Relaxed structures from a DFT study of these cases:
- tetrakis(dimethylamido)hafnium adsorbed on a full inhibitor layer of 1,3-diisopropylimidazol-2-ylidene (bound by IiPr → C9H15N2* + ½ H2; 1.3 per nm²) on bare W(110)
- the reaction Hf(NMe2)4 → Hf(NMe2)3* + NMe2* (Hf(NMe2)4 = tetrakis(dimethylamido)hafnium) at a full inhibitor layer of 1,3-diisopropylimidazol-2-ylidene (bound by IiPr → C9H15N2* + ½ H2; 1.3 per nm²) on bare W(110)
- the reaction Hf(NMe2)4 → C8H23HfN4* + H* (by C-H scission; Hf(NMe2)4 = tetrakis(dimethylamido)hafnium) at a full inhibitor layer of 1,3-diisopropylimidazol-2-ylidene (bound by IiPr → C9H15N2* + ½ H2; 1.3 per nm²) on bare W(110)
- the reaction [C9H15N2]* + Hf(NMe2)4 → NMe2* + [C9H15N2]Hf(NMe2)3* (Hf(NMe2)4 = tetrakis(dimethylamido)hafnium) at a full inhibitor layer of 1,3-diisopropylimidazol-2-ylidene (bound by IiPr → C9H15N2* + ½ H2; 1.3 per nm²) on bare W(110)
- tetrakis(dimethylamido)hafnium adsorbed on a full inhibitor layer of 1,3-diisopropylimidazol-2-ylidene (bound by IiPr → C9H15N2* + ½ H2; 1.3 per nm²), less one molecule per cell, on bare W(110)
- the reaction Hf(NMe2)4 → C8H23HfN4* + H* (by C-H scission; Hf(NMe2)4 = tetrakis(dimethylamido)hafnium) at a full inhibitor layer of 1,3-diisopropylimidazol-2-ylidene (bound by IiPr → C9H15N2* + ½ H2; 1.3 per nm²), less one molecule per cell, on bare W(110)

They can include metastable forms and reference structures, such as a clean host or a free molecule. Learned potentials proposed many of the starting structures, and made any amorphous part.

A slab (C26H54HfN8W84), relaxed in r2SCAN+rVV10 with the first 42 atoms held:
173
Lattice="12.9382 0 0 -5.9863 11.47 0 0 0 27.5" pbc="T T F"
W 3.862 0.273 6
W 11.586 0.819 6
W 6.373 1.365 6
W 1.159 1.912 6
W 8.883 2.458 6
W 3.669 3.004 6
W -1.545 3.55 6
W 6.179 4.096 6
W 0.965 4.643 6
W 8.69 5.189 6
W 3.476 5.735 6
W -1.738 6.281 6
W 5.986 6.827 6
W 0.772 7.374 6
W 8.497 7.92 6
W 3.283 8.466 6
W -1.931 9.012 6
W 5.793 9.558 6
W 0.579 10.104 6
W -4.635 10.651 6
W 3.09 11.197 6
W 0 0 8.235
W 7.724 0.546 8.235
W 2.51 1.092 8.235
W 10.235 1.639 8.235
W 5.021 2.185 8.235
W -0.193 2.731 8.235
W 7.531 3.277 8.235
W 2.317 3.823 8.235
W 10.042 4.37 8.235
W 4.828 4.916 8.235
W -0.386 5.462 8.235
W 7.338 6.008 8.235
W 2.124 6.554 8.235
W -3.09 7.101 8.235
W 4.635 7.647 8.235
W -0.579 8.193 8.235
W 7.145 8.739 8.235
W 1.931 9.285 8.235
W -3.283 9.832 8.235
W 4.441 10.378 8.235
W -0.772 10.924 8.235
W 3.849 0.275 10.458
W 11.584 0.816 10.481
W 6.377 1.356 10.478
W 1.154 1.906 10.483
W 8.872 2.438 10.477
W 3.665 3.019 10.467
W -1.55 3.549 10.463
W 6.181 4.092 10.489
W 0.959 4.639 10.471
W 8.69 5.19 10.48
W 3.468 5.726 10.477
W -1.736 6.275 10.454
W 5.973 6.825 10.463
W 0.769 7.37 10.466
W 8.505 7.909 10.474
W 3.284 8.472 10.479
W -1.926 9.004 10.49
W 5.793 9.574 10.467
W 0.587 10.113 10.478
W -4.637 10.63 10.473
W 3.094 11.191 10.459
W 2.452 1.052 12.618
W 10.215 1.667 12.601
W 4.992 2.137 12.618
W -0.186 2.736 12.638
W 10.049 4.356 12.601
W -0.386 5.444 12.61
W 2.093 6.567 12.621
W 4.589 7.623 12.608
W -0.568 8.175 12.619
W 7.125 8.691 12.628
W 1.953 9.284 12.613
W 12.893 0.03 12.718
W 7.743 0.527 12.724
W 7.54 3.297 12.714
W 2.33 3.79 12.688
W 4.762 4.948 12.714
W 7.301 5.965 12.744
W -3.066 7.068 12.719
W -3.276 9.865 12.703
W 4.469 10.357 12.675
W -0.776 10.879 12.744
C 6.68 2.162 14.292
C -4.098 8.725 14.289
C 4.798 0.881 14.694
N 5.278 2.234 14.689
H 2.729 3.915 14.712
C 3.811 4.274 14.655
C 6.99 7.405 14.708
N 7.44 8.772 14.695
H 4.903 10.492 14.716
C 5.991 10.835 14.673
N 7.155 0.848 14.796
C 8.166 6.53 14.76
N -3.592 7.416 14.779
C -0.03 11.45 14.779
H 1.933 6.514 15.08
H 11.916 0.314 15.221
H 3.876 0.702 15.236
H 3.73 5.218 15.205
H 6.095 7.202 15.28
H -1.015 8.297 15.334
H 9.835 1.447 15.363
C 4.625 3.304 15.519
H 8.213 5.716 15.473
H -1.514 5.801 15.497
C 6.784 9.837 15.532
H -0.018 10.647 15.505
H 2.855 10.467 15.616
H 8.778 2.813 15.726
H 6.32 4.606 15.671
H 0.652 3.967 15.803
H 4.161 7.306 15.841
H -4.436 11.111 15.756
H -2.194 9.469 15.932
H 1.194 2.304 16.012
H 1.359 7.915 15.995
C 7.89 0.866 16.101
C 9.069 1.817 16.058
C 1.613 6.85 16.094
C -2.833 7.398 16.072
C -1.773 8.479 16.109
H 3.964 2.747 16.198
H 6.108 9.27 16.185
C 5.669 4.04 16.34
C -2.212 6.031 16.309
H 0.685 6.304 16.315
H 9.993 5.225 16.351
C -5.116 10.537 16.392
C 0.661 3.131 16.507
C 2.356 10.931 16.472
H -0.384 2.804 16.641
H 7.161 1.226 16.843
H 1.532 10.286 16.78
H 6.28 3.351 16.927
C 3.8 7.408 16.879
H -3.585 7.6 16.852
H 5.165 4.728 17.024
H 3.591 8.479 17.024
H -4.534 9.822 16.977
H 9.518 1.88 17.052
N 2.624 6.601 17.088
H -1.274 8.455 17.081
H -5.618 11.224 17.076
H -1.663 6.039 17.254
H 3.064 10.982 17.302
H 4.599 7.113 17.563
N 1.27 3.505 17.763
H 1.814 1.55 18.389
Hf 2.044 5.242 18.475
C 1.232 2.422 18.727
H 0.203 2.078 18.913
H 4.125 2.982 18.918
H 1.422 8.122 19.24
H -0.34 8.111 19.425
H 5.519 3.879 19.529
N 0.594 6.216 19.546
H 1.653 2.735 19.692
C 4.45 3.68 19.696
N 3.671 4.897 19.653
H -1.495 5.993 19.814
C 0.596 7.644 19.775
H -0.549 4.507 19.979
C -0.54 5.582 20.18
H 5.156 6.147 20.493
C 4.107 5.853 20.648
H 3.499 6.761 20.605
H 4.362 3.168 20.667
H 0.694 7.893 20.843
H -0.532 5.72 21.272
H 4.027 5.451 21.67

A slab (C26H54HfN8W84), relaxed in r2SCAN+rVV10 with the first 42 atoms held:
173
Lattice="12.9382 0 0 -5.9863 11.47 0 0 0 27.5" pbc="T T F"
W 3.862 0.273 6
W 11.586 0.819 6
W 6.373 1.365 6
W 1.159 1.912 6
W 8.883 2.458 6
W 3.669 3.004 6
W -1.545 3.55 6
W 6.179 4.096 6
W 0.965 4.643 6
W 8.69 5.189 6
W 3.476 5.735 6
W -1.738 6.281 6
W 5.986 6.827 6
W 0.772 7.374 6
W 8.497 7.92 6
W 3.283 8.466 6
W -1.931 9.012 6
W 5.793 9.558 6
W 0.579 10.104 6
W -4.635 10.651 6
W 3.09 11.197 6
W 0 0 8.235
W 7.724 0.546 8.235
W 2.51 1.092 8.235
W 10.235 1.639 8.235
W 5.021 2.185 8.235
W -0.193 2.731 8.235
W 7.531 3.277 8.235
W 2.317 3.823 8.235
W 10.042 4.37 8.235
W 4.828 4.916 8.235
W -0.386 5.462 8.235
W 7.338 6.008 8.235
W 2.124 6.554 8.235
W -3.09 7.101 8.235
W 4.635 7.647 8.235
W -0.579 8.193 8.235
W 7.145 8.739 8.235
W 1.931 9.285 8.235
W -3.283 9.832 8.235
W 4.441 10.378 8.235
W -0.772 10.924 8.235
W 3.847 0.274 10.458
W 11.585 0.817 10.481
W 6.377 1.354 10.476
W 1.155 1.908 10.486
W 8.872 2.438 10.476
W 3.665 3.019 10.467
W -1.549 3.55 10.463
W 6.184 4.091 10.487
W 0.96 4.639 10.473
W 8.69 5.19 10.48
W 3.468 5.726 10.475
W -1.735 6.275 10.454
W 5.973 6.826 10.462
W 0.769 7.37 10.467
W 8.506 7.908 10.475
W 3.283 8.471 10.48
W -1.926 9.004 10.489
W 5.792 9.576 10.466
W 0.586 10.111 10.478
W -4.638 10.631 10.474
W 3.094 11.189 10.458
W 2.453 1.053 12.622
W 10.217 1.669 12.598
W 4.995 2.134 12.614
W -0.184 2.74 12.644
W 10.05 4.359 12.601
W -0.383 5.446 12.613
W 2.098 6.565 12.622
W 4.589 7.622 12.611
W -0.57 8.173 12.621
W 7.119 8.694 12.624
W 1.953 9.279 12.618
W 12.893 0.035 12.718
W 7.743 0.523 12.717
W 7.548 3.291 12.714
W 2.332 3.792 12.694
W 4.772 4.947 12.707
W 7.304 5.961 12.747
W -3.068 7.07 12.717
W -3.282 9.865 12.706
W 4.468 10.357 12.672
W -0.78 10.877 12.746
C 6.694 2.141 14.288
C -4.126 8.728 14.287
C 4.797 0.884 14.698
N 5.293 2.23 14.682
H 2.762 3.946 14.714
C 3.852 4.287 14.65
C 6.944 7.429 14.697
N 7.413 8.789 14.693
H 4.888 10.503 14.707
C 5.976 10.851 14.67
N 7.153 0.82 14.79
C 8.11 6.536 14.765
N -3.636 7.413 14.775
C -0.045 11.439 14.781
H 11.89 0.328 15.22
H 3.872 0.719 15.239
H 3.786 5.235 15.194
H 9.835 1.403 15.342
H 2.205 6.618 15.256
H 6.033 7.241 15.254
H -1.032 8.26 15.368
C 4.661 3.31 15.512
H 8.147 5.742 15.501
H -1.592 5.781 15.482
C 6.764 9.854 15.531
H -0.041 10.638 15.509
H 6.36 4.608 15.639
H 2.855 10.414 15.591
H 8.791 2.767 15.75
H -0.554 3.54 15.84
H -4.469 11.149 15.77
H -2.218 9.455 15.908
H 0.69 6.014 15.955
C 7.896 0.817 16.092
C 9.08 1.761 16.054
H 1.18 3.41 16.085
C -2.882 7.394 16.071
C -1.811 8.465 16.114
H 4.006 2.771 16.203
C 1.574 6.618 16.173
H 6.085 9.29 16.183
C 5.724 4.035 16.316
C -2.275 6.021 16.304
H 1.253 7.663 16.302
H 0.149 2.025 16.444
H 9.917 5.227 16.356
C -5.133 10.547 16.395
C 2.352 10.874 16.447
C 0.208 3.122 16.516
H 4.161 6.919 16.727
H 1.522 10.229 16.739
H 7.174 1.173 16.843
H -3.635 7.602 16.847
H 6.35 3.336 16.874
H 9.541 1.795 17.042
H 5.236 4.709 17.021
H -4.535 9.824 16.953
H -1.343 8.456 17.101
H -5.637 11.202 17.108
H -1.71 6.019 17.239
N 2.29 6.12 17.321
H 3.053 10.912 17.283
C 3.469 6.914 17.587
H 2.237 1.478 17.845
H 3.211 7.964 17.793
H 4.005 1.339 17.914
N 0.079 3.596 17.881
H 10.908 3.617 17.955
C 3.112 1.682 18.467
H 11.657 2.117 18.518
C -1.165 3.212 18.498
Hf 1.758 4.526 18.499
H 4.019 6.531 18.454
N 3.194 3.086 18.801
H 5.301 3.12 19.055
H 3.04 1.05 19.367
H -1.208 3.577 19.526
C 4.373 3.368 19.592
H 1.261 7.331 19.77
H 4.421 4.428 19.862
N 1.435 5.321 20.339
H 4.378 2.791 20.531
C 1.23 6.715 20.671
H 0.258 6.875 21.159
H 1.598 3.435 21.252
H 2.002 7.084 21.363
C 1.415 4.479 21.519
H 0.447 4.529 22.038
H 2.188 4.778 22.244

A slab (C18H30N4W84), relaxed in r2SCAN+rVV10 with the first 42 atoms held:
136
Lattice="12.9382 0 0 -5.9863 11.47 0 0 0 25" pbc="T T F"
W 3.862 0.273 6
W 11.586 0.819 6
W 6.373 1.365 6
W 1.159 1.912 6
W 8.883 2.458 6
W 3.669 3.004 6
W -1.545 3.55 6
W 6.179 4.096 6
W 0.965 4.643 6
W 8.69 5.189 6
W 3.476 5.735 6
W -1.738 6.281 6
W 5.986 6.827 6
W 0.772 7.374 6
W 8.497 7.92 6
W 3.283 8.466 6
W -1.931 9.012 6
W 5.793 9.558 6
W 0.579 10.104 6
W -4.635 10.651 6
W 3.09 11.197 6
W 0 0 8.235
W 7.724 0.546 8.235
W 2.51 1.092 8.235
W 10.235 1.639 8.235
W 5.021 2.185 8.235
W -0.193 2.731 8.235
W 7.531 3.277 8.235
W 2.317 3.823 8.235
W 10.042 4.37 8.235
W 4.828 4.916 8.235
W -0.386 5.462 8.235
W 7.338 6.008 8.235
W 2.124 6.554 8.235
W -3.09 7.101 8.235
W 4.635 7.647 8.235
W -0.579 8.193 8.235
W 7.145 8.739 8.235
W 1.931 9.285 8.235
W -3.283 9.832 8.235
W 4.441 10.378 8.235
W -0.772 10.924 8.235
W 3.848 0.275 10.458
W 11.584 0.818 10.48
W 6.377 1.354 10.477
W 1.155 1.908 10.486
W 8.872 2.439 10.476
W 3.665 3.019 10.467
W -1.549 3.551 10.463
W 6.183 4.091 10.488
W 0.958 4.637 10.474
W 8.69 5.19 10.48
W 3.469 5.724 10.475
W -1.734 6.276 10.454
W 5.973 6.825 10.462
W 0.77 7.368 10.468
W 8.505 7.909 10.474
W 3.283 8.471 10.479
W -1.926 9.005 10.488
W 5.792 9.575 10.466
W 0.587 10.111 10.478
W -4.638 10.63 10.472
W 3.094 11.189 10.458
W 2.452 1.054 12.618
W 10.215 1.669 12.598
W 4.993 2.137 12.616
W -0.184 2.74 12.644
W 10.05 4.361 12.6
W -0.38 5.445 12.621
W 2.098 6.565 12.611
W 4.586 7.622 12.612
W -0.566 8.169 12.622
W 7.12 8.694 12.624
W 1.955 9.278 12.62
W 12.891 0.036 12.713
W 7.742 0.524 12.717
W 7.544 3.293 12.714
W 2.329 3.794 12.7
W 4.765 4.947 12.712
W 7.302 5.96 12.747
W -3.067 7.072 12.714
W -3.278 9.863 12.702
W 4.469 10.359 12.671
W -0.778 10.876 12.745
C 6.684 2.151 14.291
C -4.121 8.723 14.283
C 4.79 0.887 14.69
N 5.282 2.236 14.685
H 2.735 3.949 14.735
C 3.823 4.288 14.662
C 6.94 7.442 14.696
N 7.42 8.798 14.691
H 4.895 10.506 14.711
C 5.98 10.858 14.666
N 7.147 0.83 14.789
C 8.099 6.538 14.766
N -3.639 7.406 14.772
C -0.048 11.445 14.778
H 11.896 0.339 15.208
H 3.865 0.716 15.227
H 3.761 5.245 15.194
H 9.831 1.41 15.333
H 6.027 7.261 15.252
H -1.015 8.235 15.386
C 4.639 3.311 15.52
H -1.523 5.799 15.533
H 8.131 5.75 15.509
C 6.783 9.874 15.527
H -0.043 10.647 15.51
H 2.853 10.428 15.564
H 8.785 2.774 15.737
H 6.36 4.576 15.663
H -4.431 11.147 15.702
H -2.208 9.441 15.89
C 9.077 1.77 16.045
C 7.896 0.822 16.087
C -2.881 7.383 16.066
C -1.808 8.452 16.114
H 3.981 2.754 16.198
H 6.118 9.319 16.199
C 5.697 4.03 16.337
H 9.933 5.205 16.286
C -2.27 6.011 16.303
C -5.098 10.583 16.357
C 2.357 10.878 16.43
H 1.533 10.228 16.723
H 7.177 1.174 16.843
H -3.634 7.591 16.842
H 6.295 3.331 16.924
H -4.508 9.872 16.938
H 9.542 1.812 17.033
H 5.213 4.734 17.016
H -5.586 11.277 17.043
H -1.359 8.455 17.109
H -1.777 5.999 17.276
H 3.068 10.911 17.257

A slab (C26H54HfN8W84), relaxed in r2SCAN+rVV10 with the first 42 atoms held:
173
Lattice="12.9382 0 0 -5.9863 11.47 0 0 0 27.5" pbc="T T F"
W 3.862 0.273 6
W 11.586 0.819 6
W 6.373 1.365 6
W 1.159 1.912 6
W 8.883 2.458 6
W 3.669 3.004 6
W -1.545 3.55 6
W 6.179 4.096 6
W 0.965 4.643 6
W 8.69 5.189 6
W 3.476 5.735 6
W -1.738 6.281 6
W 5.986 6.827 6
W 0.772 7.374 6
W 8.497 7.92 6
W 3.283 8.466 6
W -1.931 9.012 6
W 5.793 9.558 6
W 0.579 10.104 6
W -4.635 10.651 6
W 3.09 11.197 6
W 0 0 8.235
W 7.724 0.546 8.235
W 2.51 1.092 8.235
W 10.235 1.639 8.235
W 5.021 2.185 8.235
W -0.193 2.731 8.235
W 7.531 3.277 8.235
W 2.317 3.823 8.235
W 10.042 4.37 8.235
W 4.828 4.916 8.235
W -0.386 5.462 8.235
W 7.338 6.008 8.235
W 2.124 6.554 8.235
W -3.09 7.101 8.235
W 4.635 7.647 8.235
W -0.579 8.193 8.235
W 7.145 8.739 8.235
W 1.931 9.285 8.235
W -3.283 9.832 8.235
W 4.441 10.378 8.235
W -0.772 10.924 8.235
W 5.775 9.562 10.447
W 3.089 11.189 10.437
W 3.852 0.279 10.462
W 11.6 0.837 10.488
W 6.381 1.356 10.473
W 1.159 1.922 10.49
W 8.89 2.438 10.477
W 3.682 3.017 10.459
W -1.542 3.564 10.477
W 6.195 4.09 10.477
W 0.954 4.643 10.511
W 8.701 5.188 10.473
W 3.457 5.718 10.475
W -1.748 6.285 10.452
W 5.968 6.817 10.465
W 0.751 7.364 10.468
W 8.508 7.907 10.472
W 3.257 8.441 10.487
W -1.935 9.012 10.493
W 0.582 10.11 10.476
W -4.645 10.631 10.459
W 12.904 0.019 12.606
W 2.467 1.056 12.594
W 10.242 1.676 12.583
W 5.034 2.132 12.619
W 10.066 4.353 12.63
W -0.408 5.461 12.649
W 4.568 7.6 12.579
W -0.587 8.195 12.609
W 7.106 8.672 12.601
W 1.932 9.28 12.578
W 4.45 10.358 12.643
W 7.747 0.516 12.695
W 7.584 3.308 12.698
W 2.382 3.781 12.674
W 4.803 4.943 12.687
W 7.327 5.979 12.733
W -3.088 7.092 12.745
W -3.341 9.905 12.694
W -0.779 10.898 12.756
W -0.111 2.756 12.929
W 2.008 6.56 12.872
C 6.799 2.149 14.277
C -4.261 8.878 14.316
C 5.798 10.671 14.517
H 12.54 0.025 14.632
H 2.884 3.694 14.572
C 3.932 4.223 14.593
C 4.94 0.856 14.748
N 5.403 2.217 14.693
C 8.391 6.593 14.734
C 7.078 7.23 14.707
N 7.274 8.669 14.7
N 7.293 0.849 14.77
N -3.56 7.671 14.782
C 0.121 11.452 14.81
H 4.938 11.131 15.017
N 2.014 6.755 15.075
H 1.252 0.72 15.236
N 0.2 2.586 15.158
H 3.674 5.088 15.193
H 4.136 6.786 15.244
H 3.357 8.361 15.205
H -1.348 9.154 15.16
H 4.04 0.667 15.319
H 6.267 6.888 15.335
H 0.997 8.616 15.26
H 2.268 2.143 15.372
H 11.039 2.523 15.389
H 8.585 5.748 15.377
H -0.033 7.212 15.434
C 6.267 9.521 15.397
H 2.839 10.294 15.361
H 9.143 1.331 15.496
C 4.782 3.327 15.493
Hf 0.7 4.777 15.452
H 5.416 8.844 15.509
H 0.168 10.642 15.525
H 6.736 4.234 15.592
H 10.314 4.401 15.594
C 3.259 7.339 15.593
C 1.301 1.733 15.657
C 0.965 7.597 15.673
C 8.262 0.826 15.908
H 11.878 1.078 15.949
C -1.007 2.161 15.894
H -2.114 6.939 16.045
C -2.78 7.802 16.056
C -1.939 9.059 16.074
H -2.565 9.951 16.146
H 4.158 2.816 16.238
C 5.843 4.157 16.214
C 2.636 10.87 16.267
H 5.466 5.162 16.391
C -2.335 4.676 16.614
H 1.269 1.658 16.747
N -0.957 5.125 16.667
H 3.269 7.391 16.69
H -5.296 10.522 16.745
H 1.084 7.657 16.765
C 6.702 9.969 16.786
H 1.839 10.379 16.832
H -1.004 2.529 16.922
H 7.777 2.661 16.934
H -1.272 9.021 16.94
H 3.531 10.865 16.894
H 9.916 5.448 16.968
H 3.613 5.489 17.039
C 7.772 1.592 17.124
H 6.1 3.728 17.18
N 1.827 4.388 17.209
H 8.466 7.038 17.235
H 5.943 10.633 17.203
H 10.427 3.807 17.266
C -3.688 7.794 17.283
H 6.76 1.281 17.405
H -4.151 8.769 17.404
H 6.811 9.122 17.463
C 3.036 4.943 17.769
C -0.746 5.81 17.937
H 8.431 1.391 17.971
H 0.261 3.208 18.024
H -1.252 6.783 17.966
H 0.312 5.987 18.121
H 3.688 4.159 18.189
H -3.097 7.602 18.179
C 1.252 3.579 18.272
H 1.894 2.715 18.511
H 2.811 5.632 18.605
H -1.141 5.218 18.777
H 1.162 4.158 19.204

A slab (C26H54HfN8W84), relaxed in r2SCAN+rVV10 with the first 42 atoms held:
173
Lattice="12.9382 0 0 -5.9863 11.47 0 0 0 27.5" pbc="T T F"
W 3.862 0.273 6
W 11.586 0.819 6
W 6.373 1.365 6
W 1.159 1.912 6
W 8.883 2.458 6
W 3.669 3.004 6
W -1.545 3.55 6
W 6.179 4.096 6
W 0.965 4.643 6
W 8.69 5.189 6
W 3.476 5.735 6
W -1.738 6.281 6
W 5.986 6.827 6
W 0.772 7.374 6
W 8.497 7.92 6
W 3.283 8.466 6
W -1.931 9.012 6
W 5.793 9.558 6
W 0.579 10.104 6
W -4.635 10.651 6
W 3.09 11.197 6
W 0 0 8.235
W 7.724 0.546 8.235
W 2.51 1.092 8.235
W 10.235 1.639 8.235
W 5.021 2.185 8.235
W -0.193 2.731 8.235
W 7.531 3.277 8.235
W 2.317 3.823 8.235
W 10.042 4.37 8.235
W 4.828 4.916 8.235
W -0.386 5.462 8.235
W 7.338 6.008 8.235
W 2.124 6.554 8.235
W -3.09 7.101 8.235
W 4.635 7.647 8.235
W -0.579 8.193 8.235
W 7.145 8.739 8.235
W 1.931 9.285 8.235
W -3.283 9.832 8.235
W 4.441 10.378 8.235
W -0.772 10.924 8.235
W 3.853 0.276 10.463
W 11.586 0.818 10.478
W 6.377 1.359 10.475
W 1.158 1.907 10.483
W 8.875 2.442 10.472
W 3.667 3.022 10.473
W -1.545 3.553 10.455
W 6.183 4.092 10.486
W 0.977 4.649 10.485
W 8.689 5.191 10.476
W 3.47 5.727 10.479
W -1.734 6.284 10.457
W 5.969 6.828 10.461
W 0.771 7.365 10.476
W 8.511 7.909 10.476
W 3.279 8.458 10.484
W -1.932 9.01 10.486
W 5.792 9.58 10.459
W 0.577 10.108 10.481
W -4.636 10.634 10.473
W 3.092 11.19 10.453
W 2.457 1.039 12.624
W 10.229 1.684 12.591
W 5.006 2.145 12.618
W -0.174 2.728 12.644
W 10.048 4.367 12.601
W -0.389 5.417 12.61
W 4.588 7.625 12.602
W 7.111 8.707 12.613
W 2.01 9.323 12.602
W 12.89 0.042 12.715
W 7.748 0.557 12.709
W 7.56 3.301 12.714
W 2.336 3.77 12.689
W 4.775 4.958 12.703
W 7.299 5.959 12.737
W -3.092 7.074 12.716
W -0.572 8.16 12.656
W -3.289 9.873 12.708
W 4.462 10.365 12.672
W 2.102 6.569 12.766
W -0.78 10.889 12.758
H 0.274 9.447 13.646
C 6.739 2.155 14.317
C 0.272 6.696 14.346
C -4.174 8.767 14.284
C 5.918 10.876 14.649
C 4.815 0.922 14.709
N 5.329 2.258 14.687
H 2.793 3.899 14.738
C 3.868 4.284 14.675
H -0.286 5.776 14.703
C 8.078 6.561 14.734
H -0.388 7.54 14.692
C 6.905 7.451 14.653
N 7.361 8.818 14.684
H 4.811 10.571 14.69
N 7.169 0.822 14.799
N -3.688 7.465 14.784
C -0.039 11.468 14.787
H 2.104 8.89 14.896
N 1.579 6.794 15.005
H 9.804 1.561 15.133
H 11.858 0.359 15.189
H 3.885 0.765 15.244
H 3.846 5.281 15.157
H 5.993 7.248 15.19
C 4.723 3.337 15.53
H -2.424 5.509 15.505
H 8.125 5.772 15.477
C 6.668 9.859 15.515
H -0.042 10.658 15.508
H 6.295 4.787 15.597
C 1.792 8.111 15.621
H -1.424 8.738 15.592
H 0.476 2.235 15.722
H -0.259 3.829 15.742
H -4.541 11.086 15.874
H 2.478 11.119 15.88
C 8.039 0.653 16.009
C 9.174 1.655 16.026
H 8.806 2.682 16.049
H 5.961 9.272 16.115
H 4.099 2.794 16.248
C -3.091 7.47 16.157
H 0.899 8.46 16.152
C 5.803 4.093 16.28
H 2.629 8.071 16.326
C 0.236 3.086 16.377
C -2.436 6.11 16.421
H 4.529 7.286 16.365
C -2.166 8.653 16.385
H -2.711 9.596 16.394
C -5.285 10.534 16.454
H 6.563 3.426 16.681
H -1.403 6.235 16.747
Hf 1.965 5.556 16.77
H -3.954 7.588 16.83
H 9.803 1.473 16.901
N 1.423 3.628 17.011
H -0.496 2.747 17.129
H 5.334 4.641 17.095
H -4.78 9.804 17.089
H -5.822 11.236 17.096
H 9.972 5.544 17.189
C 7.252 0.691 17.319
H -1.657 8.521 17.343
H 2.274 1.739 17.414
C 4.63 7.044 17.426
H 0.504 11.383 17.371
H 6.763 1.654 17.469
H 5.659 6.684 17.579
N 3.637 6.074 17.817
C 2.011 2.676 17.928
H 4.53 7.985 17.994
H 7.942 0.536 18.151
N 0.693 6.329 18.184
H 2.924 3.074 18.379
H 1.782 8.133 18.389
H -0.552 4.65 18.451
H 1.313 2.413 18.739
C 0.947 7.597 18.845
H 0.07 8.261 18.815
C -0.291 5.584 18.947
H -1.217 6.162 19.083
C 3.756 5.728 19.219
H 4.68 5.165 19.422
H 2.911 5.113 19.542
H 3.773 6.625 19.855
H 1.194 7.445 19.907
H 0.087 5.346 19.955
